Relaxed structures from a DFT study of the aqueous equilibrium [Ce(NH3)(H2O)8]⁴⁺ ⇌ [Ce(NH3)(OH)(H2O)7]³⁺ + H⁺

They can include metastable forms and fragments. Learned potentials proposed many of the starting structures.

A dissolved species with 12 outer waters (1 Ce, 42 H, 1 N and 20 O atoms, charge +3, singlet), relaxed in B3LYP-D4 in a continuum of water:
64
pbc="F F F"
Ce -0.381 1.003 0.27
N -1.458 1.905 -1.884
H -2.383 2.29 -1.687
H -0.911 2.634 -2.346
H -1.581 1.149 -2.562
O -1.804 2.378 0.977
O -0.993 -0.065 2.48
O 0.975 2.946 -0.507
O -2.631 0.018 -0.23
O -0.131 -1.478 0.221
O 0.839 0.313 -1.886
O 0.599 2.44 2.167
O 2.003 0.346 0.957
H -2.747 2.3 0.76
H -0.218 -0.589 2.796
H -1.182 0.58 3.214
H 1.809 2.999 0.013
H 1.253 2.954 -1.456
H -2.679 -0.665 -0.943
H -3.025 -0.417 0.561
H -0.896 -2.083 0.361
H 0.452 -1.96 -0.407
H 1.699 -0.119 -1.672
H 0.343 -0.362 -2.427
H 0.972 2.041 2.991
H -0.162 2.962 2.464
H 2.464 -0.214 0.286
H 2.563 1.154 1.051
O 1.282 -2.992 -1.641
H 0.704 -2.663 -2.375
H 1.188 -3.955 -1.613
O 3.364 2.731 0.923
H 4.209 2.781 0.449
H 3.492 3.244 1.737
O -2.751 -2.09 -1.973
H -3.594 -2.318 -2.392
H -2.645 -2.704 -1.208
O 1.454 -1.035 3.246
H 1.831 -1.922 3.341
H 1.811 -0.659 2.406
O 1.404 1.344 4.55
H 1.573 0.411 4.278
H 2.182 1.637 5.046
O -3.336 -1.372 2.048
H -2.517 -0.962 2.417
H -4.039 -1.242 2.702
O -1.347 1.594 4.583
H -0.392 1.576 4.815
H -1.798 1.163 5.325
O 3.07 -1.083 -1.073
H 2.638 -1.938 -1.312
H 3.946 -1.07 -1.485
O -2.238 -3.243 0.436
H -2.773 -2.769 1.115
H -2.088 -4.139 0.772
O -0.388 -1.63 -3.262
H -1.29 -1.82 -2.91
H -0.452 -1.609 -4.246
O 1.586 2.625 -3.158
H 1.383 1.694 -2.905
H 2.533 2.634 -3.365
O -0.551 -1.532 -6.007
H -0.015 -0.813 -6.38
H -0.223 -2.332 -6.449
